Relaxed surfaces of IrTaO4 (I41md)

Miller indices refer to the conventional cell with roughly a = 6.8 Å, c = 6.0 Å. A slab's termination, or an adsorbate's site, needn't be the most stable one. Unless it was free, the lattice is the bulk crystal's, which may come from another functional.

A (100) slab (12 Ir, 48 O and 12 Ta atoms), relaxed in HSE06+D4 with the first 44 atoms held:
72
Lattice="5.97 6.756 0 -5.97 6.756 0 0 0 24.4319" pbc="T T F"
O -2.984 3.378 6.165
O 2.986 3.378 6.165
O -0.036 3.378 6.364
O -0.036 10.134 6.364
Ta -1.596 3.378 7.365
Ta -1.596 10.134 7.365
O -4.386 5.371 7.494
O 1.584 5.371 7.494
O -1.585 5.49 7.474
O 4.385 5.49 7.474
Ir -5.921 6.756 7.541
Ir 0.049 6.756 7.541
O -1.585 8.022 7.474
O 4.385 8.022 7.474
O -4.386 8.141 7.494
O 1.584 8.141 7.494
Ir 1.515 3.378 7.606
Ir 1.515 10.134 7.606
Ta -3.079 6.756 7.816
Ta 2.891 6.756 7.816
O -2.88 3.378 8.943
O -2.88 10.134 8.943
O -0.017 3.378 8.985
O -0.017 10.134 8.985
O -0.05 6.756 9.518
O 5.92 6.756 9.518
O -3.099 6.756 9.686
O 2.871 6.756 9.686
O -1.469 1.99 10.966
O 1.442 1.978 10.966
Ir -2.984 3.378 10.966
Ta -0.129 3.378 10.966
Ir 2.986 3.378 10.966
O -1.469 4.766 10.966
O 1.442 4.778 10.966
Ta -4.771 6.756 10.966
Ir -1.517 6.756 10.966
Ta 1.2 6.756 10.966
Ir 4.453 6.756 10.966
O -1.469 8.746 10.966
O 1.442 8.734 10.966
Ta -0.129 10.134 10.966
O -1.469 11.522 10.966
O 1.442 11.534 10.966
O -3.087 6.756 12.204
O 2.883 6.756 12.204
O -0.051 6.756 12.41
O 5.919 6.756 12.41
O -0.034 3.378 12.921
O -0.034 10.134 12.921
O -2.881 3.378 12.982
O -2.881 10.134 12.982
Ta -3.105 6.756 14.072
Ta 2.865 6.756 14.072
Ir 1.483 3.378 14.298
Ir -0.023 6.756 14.334
Ir 5.947 6.756 14.334
Ir 1.483 10.134 14.298
O -4.426 5.401 14.367
O 1.544 5.401 14.367
O -1.627 5.5 14.437
O 4.343 5.5 14.437
O -1.627 8.012 14.437
O 4.343 8.012 14.437
O -4.426 8.111 14.367
O 1.544 8.111 14.367
Ta -1.643 3.378 14.54
Ta -1.643 10.134 14.54
O -0.086 3.378 15.524
O -0.086 10.134 15.524
O 2.95 3.378 15.737
O 2.95 10.134 15.737

A (100) slab with CO added as an adsorbate (1 C, 12 Ir, 49 O and 12 Ta atoms), relaxed in HSE06+D4 with the first 44 atoms held:
74
Lattice="5.97 6.756 0 -5.97 6.756 0 0 0 24.4319" pbc="T T F"
O -2.984 3.378 6.165
O 2.986 3.378 6.165
O -0.036 3.378 6.364
O -0.036 10.134 6.364
Ta -1.596 3.378 7.365
Ta -1.596 10.134 7.365
O -4.386 5.371 7.494
O 1.584 5.371 7.494
O -1.585 5.49 7.474
O 4.385 5.49 7.474
Ir -5.921 6.756 7.541
Ir 0.049 6.756 7.541
O -1.585 8.022 7.474
O 4.385 8.022 7.474
O -4.386 8.141 7.494
O 1.584 8.141 7.494
Ir 1.515 3.378 7.606
Ir 1.515 10.134 7.606
Ta -3.079 6.756 7.816
Ta 2.891 6.756 7.816
O -2.88 3.378 8.943
O -2.88 10.134 8.943
O -0.017 3.378 8.985
O -0.017 10.134 8.985
O -0.05 6.756 9.518
O 5.92 6.756 9.518
O -3.099 6.756 9.686
O 2.871 6.756 9.686
O -1.469 1.99 10.966
O 1.442 1.978 10.966
Ir -2.984 3.378 10.966
Ta -0.129 3.378 10.966
Ir 2.986 3.378 10.966
O -1.469 4.766 10.966
O 1.442 4.778 10.966
Ta -4.771 6.756 10.966
Ir -1.517 6.756 10.966
Ta 1.2 6.756 10.966
Ir 4.453 6.756 10.966
O -1.469 8.746 10.966
O 1.442 8.734 10.966
Ta -0.129 10.134 10.966
O -1.469 11.522 10.966
O 1.442 11.534 10.966
O -3.097 6.757 12.204
O 2.894 6.757 12.195
O -0.045 6.757 12.411
O 5.918 6.756 12.409
O -0.039 3.377 12.927
O -0.039 10.134 12.927
O -2.881 3.386 12.984
O -2.881 10.124 12.984
Ta -3.13 6.756 14.066
Ta 2.907 6.756 14.056
Ir 1.484 3.395 14.299
O 1.558 5.423 14.329
Ir 5.964 6.756 14.334
O 1.558 8.088 14.331
Ir 1.484 10.117 14.299
O -4.429 5.385 14.38
O -1.646 5.507 14.444
O 4.364 5.488 14.434
O -1.645 8.004 14.448
O 4.364 8.023 14.435
O -4.429 8.126 14.381
Ta -1.641 3.384 14.537
Ir -0.035 6.755 14.49
Ta -1.64 10.126 14.538
O -0.086 3.416 15.527
O -0.085 10.098 15.528
O 2.953 3.407 15.736
O 2.954 10.107 15.737
C 0.034 6.747 16.323
O 0.077 6.739 17.452

A (100) slab (8 Ir, 32 O and 8 Ta atoms), relaxed in r2SCAN+rVV10:
48
Lattice="5.9554 0 0 0 6.741 0 0 0 27.7857" pbc="T T F"
O 2.95 3.37 7.306
O 5.902 3.37 7.538
Ta 4.331 3.37 8.514
O 4.384 1.274 8.742
O 1.596 1.368 8.734
O 1.596 5.373 8.734
O 4.384 5.467 8.742
Ir 1.516 3.37 8.766
Ir 0.057 0 8.872
Ta 2.908 0 9.113
O 3.107 3.37 10.102
O 5.93 3.37 10.13
O 0.031 0 10.841
O 2.905 0 10.973
Ta 5.839 3.37 12.013
Ir 2.958 3.37 12.1
O 1.4 2.011 12.179
O 4.499 1.994 12.189
O 1.4 4.73 12.179
O 4.499 4.747 12.189
Ir 4.455 0 12.26
Ta 1.306 0 12.363
O 2.877 0 13.56
O 5.932 0 13.691
O 2.954 3.37 14.095
O 5.855 3.37 14.226
Ta 4.284 3.37 15.423
Ir 1.478 3.37 15.526
O 1.522 1.376 15.597
O 4.378 1.36 15.606
O 1.522 5.365 15.597
O 4.378 5.381 15.606
Ir 5.936 0 15.686
Ta 2.862 0 15.773
O 5.883 3.37 16.813
O 3.009 3.37 16.945
O 0.13 0 17.684
O 2.952 0 17.656
Ta 5.885 3.37 18.672
Ir 3.034 3.37 18.914
Ir 4.493 0 19.019
O 1.406 2.097 19.044
O 1.406 4.644 19.044
O 4.573 2.003 19.052
O 4.573 4.738 19.052
Ta 1.353 0 19.272
O 2.924 0 20.248
O 5.928 0 20.48

A (211) slab (8 Ir, 32 O and 8 Ta atoms), relaxed in r2SCAN+rVV10 with the first 18 atoms held:
48
Lattice="5.6202 0 0 -0.8873 8.951 0 0 0 25.5191" pbc="T T F"
Ta 2.872 3.892 10.93
O 4.405 4.923 11.439
O 2.396 0.259 11.558
Ta 1.64 7.298 11.602
O 1.626 5.268 11.764
O 5.206 0.483 11.915
Ir 1.234 1.672 12.326
O 2.858 2.867 12.69
O 0.024 7.121 12.829
Ir 0.002 5.079 12.999
O 0.017 3.01 13.141
O 2.834 7.384 13.248
Ta 4.45 8.568 13.619
O 1.249 0.648 14.129
O 3.973 4.935 14.248
Ta 4.105 3.023 14.292
O 4.091 0.993 14.453
O 1.163 5.159 14.605
O 1.147 6.879 6.929
O 1.333 3.076 7.711
Ir 1.315 5.186 7.711
O 4.274 6.996 8.002
Ta 0.304 7.956 8.313
O 2.657 0.053 8.811
O 5.549 0.627 8.765
O -0.242 4.498 8.794
Ta 0.186 2.54 9.028
O 2.592 4.796 9.182
Ir 4.262 5.898 9.633
O 3.989 2.474 9.974
O 0.275 7.081 10.048
Ir 3.985 0.404 10.23
O 3.136 7.297 10.448
O 1.265 2.657 10.558
Ir 2.77 6.329 14.998
O 2.424 2.848 15.369
O 4.412 7.527 15.391
Ir 2.462 0.877 15.732
O 5.223 3.011 15.9
O 1.624 7.758 15.915
Ta 1.307 4.21 16.451
O 2.81 5.258 16.734
Ta 0.027 7.471 16.85
O 3.884 0.979 17.068
Ir 0.055 1.366 17.17
O 0.171 5.693 17.303
O 1.249 2.814 17.738
O -0.325 8.728 18.212

A (101) slab (12 Ir, 48 O and 12 Ta atoms), relaxed in r2SCAN+rVV10 with the first 26 atoms held:
72
Lattice="5.6202 0 0 -2.465 10.7885 0 0 0 28.2893" pbc="T T F"
Ir 4.044 3.031 11.913
Ir 0.002 8.425 11.913
O 1.281 0.96 12.748
O 2.858 6.354 12.748
Ir 1.234 5.137 13.029
Ir 2.812 10.531 13.029
O 4.059 1.309 13.068
O 2.396 3.529 13.068
O 0.017 6.703 13.068
O -1.647 8.923 13.068
O -0.414 3.901 13.266
O 1.163 9.296 13.266
Ta 2.527 1.894 14.059
Ta -1.515 7.288 14.059
O 1.249 5.148 15.102
O 2.827 10.542 15.102
O 2.513 0.215 15.211
O 0.912 2.352 15.211
Ta -0.283 4 15.175
O 4.091 5.609 15.211
O 2.489 7.746 15.211
Ta 1.295 9.394 15.175
O 3.722 2.789 15.443
O -0.321 8.183 15.443
Ir 0.889 0.666 16.376
Ir 2.467 6.06 16.376
Ir 0.26 0.104 8.117
Ir 3.055 2.301 8.128
O 4.6 3.38 8.168
O 4.021 0.613 8.313
O 0.412 8.831 8.37
O 1.774 3.704 8.463
O 3.222 8.995 8.555
O 0.012 5.979 8.687
Ir -1.056 7.572 8.689
O 1.622 1.202 8.774
O 2.942 6.361 8.831
Ta 0.184 4.238 9.334
Ta 1.585 9.635 9.577
Ta 2.833 6.173 10.646
O 0.014 2.586 10.697
O 4.091 4.658 10.709
O -1.241 7.529 10.659
O 1.619 7.996 10.724
Ta 1.251 1.02 10.76
O 2.754 2.079 10.846
O 0 10.121 10.755
O 1.255 5.099 10.979
O 2.784 10.552 11.028
O 1.325 9.368 17.183
O -0.339 4.018 17.251
O 4.867 1.208 17.517
Ir 3.666 2.805 17.489
O 2.37 4.352 17.468
O 0.873 6.474 17.533
Ir -0.255 8.121 17.498
O -1.523 9.685 17.475
O 2.124 1.502 17.646
O 3.641 6.99 17.775
Ta 2.631 10.39 18.546
Ta 0.856 4.69 18.753
Ta 2.234 1.536 19.489
O -0.128 8.228 19.455
O 3.705 2.697 19.563
O 1.016 3.078 19.669
Ta 3.71 6.749 19.672
O 0.928 10.716 19.73
O 0.659 0.32 19.835
O 2.323 5.565 19.783
O -0.475 5.543 19.871
Ir 1.525 8.84 20.25
O 2.939 7.87 21.049

A (110) slab (6 Ir, 24 O and 6 Ta atoms), relaxed in r2SCAN+rVV10:
36
Lattice="5.6202 0 0 -2.465 5.0508 0 0 0 28.7782" pbc="T T F"
O 1.409 0.868 7.381
O 2.981 3.481 7.455
Ir 1.503 2.564 8.477
Ta -2.2 4.958 8.469
O -0.176 1.697 9.268
O 1.567 4.443 9.347
O 2.656 1.808 9.846
O -1.123 4.277 9.888
Ta 2.972 0.138 10.806
Ir 4.408 2.473 10.788
O 0.439 3.325 11.698
O 4.488 0.685 11.803
O 3.238 3.213 12.246
O 1.69 0.803 12.263
Ta 1.663 2.609 13.174
Ir -2.396 5.046 13.214
O 0.059 1.83 14.14
O 1.554 4.26 14.148
O 2.869 1.83 14.638
O -1.257 4.26 14.631
Ta -1.147 2.609 15.604
Ir 0.414 5.046 15.564
O 4.5 0.803 16.515
O 0.428 3.213 16.532
O 1.678 0.685 16.975
O 3.249 3.325 17.081
Ta 0.161 0.138 17.972
Ir 1.597 2.473 17.99
O -0.154 1.808 18.932
O 1.687 4.277 18.89
O -1.243 4.443 19.432
O 2.635 1.697 19.511
Ir 4.313 2.564 20.301
Ta 0.611 4.958 20.309
O 0.171 3.481 21.323
O 4.219 0.868 21.397

A (100) slab (12 Ir, 48 O and 12 Ta atoms), relaxed in r2SCAN+rVV10 with the first 24 atoms held:
72
Lattice="5.9554 0 0 0 6.741 0 0 0 34.5267" pbc="T T F"
O 3.027 3.37 14.191
O 5.887 3.37 14.243
Ta 2.86 0 15.578
Ir 5.952 0 15.578
O 4.398 1.335 15.578
O 1.538 1.387 15.578
Ir 1.486 3.37 15.578
Ta 4.349 3.37 15.578
O 1.538 5.354 15.578
O 4.398 5.406 15.578
O 5.887 3.37 16.913
O 3.027 3.37 16.965
O 0.049 0 17.561
O 2.909 0 17.613
Ta 1.371 0 18.949
Ir 4.464 0 18.949
O 1.42 2.035 18.949
O 4.516 1.983 18.949
Ir 2.975 3.37 18.949
Ta 5.838 3.37 18.949
O 1.42 4.706 18.949
O 4.516 4.758 18.949
O 0.049 0 20.336
O 2.909 0 20.284
O 2.999 3.37 7.363
O 5.948 3.37 7.584
Ta 4.381 3.37 8.571
O 4.428 1.267 8.736
O 1.632 1.378 8.746
O 1.632 5.363 8.746
O 4.428 5.474 8.736
Ir 0.1 0 8.838
Ir 1.554 3.37 8.818
Ta 2.94 0 9.081
O 0.018 3.37 10.191
O 3.151 3.37 10.156
O 0.049 0 10.795
O 2.939 0 10.943
Ta 5.867 3.37 12.105
Ir 4.49 0 12.228
O 1.459 2.005 12.201
O 4.539 1.985 12.203
Ir 3.012 3.37 12.167
O 1.459 4.736 12.201
O 4.539 4.756 12.203
Ta 1.324 0 12.273
O 2.915 0 13.529
O 0.022 0 13.624
O 3 3.37 20.903
O 5.892 3.37 20.997
O 1.561 1.386 22.323
O 4.437 1.365 22.325
Ir 1.512 3.37 22.299
Ta 4.302 3.37 22.253
O 1.561 5.355 22.323
O 4.437 5.375 22.325
Ir 0.034 0 22.36
Ta 2.889 0 22.422
O 5.917 3.37 23.583
O 3.027 3.37 23.731
O 2.995 0 24.336
O 0.173 0 24.371
Ta 5.918 3.37 25.446
Ir 4.532 0 25.709
Ir 3.078 3.37 25.689
O 4.61 1.992 25.78
O 1.45 2.103 25.79
O 1.45 4.638 25.79
O 4.61 4.749 25.78
Ta 1.403 0 25.956
O 2.971 0 26.943
O 0.021 0 27.164
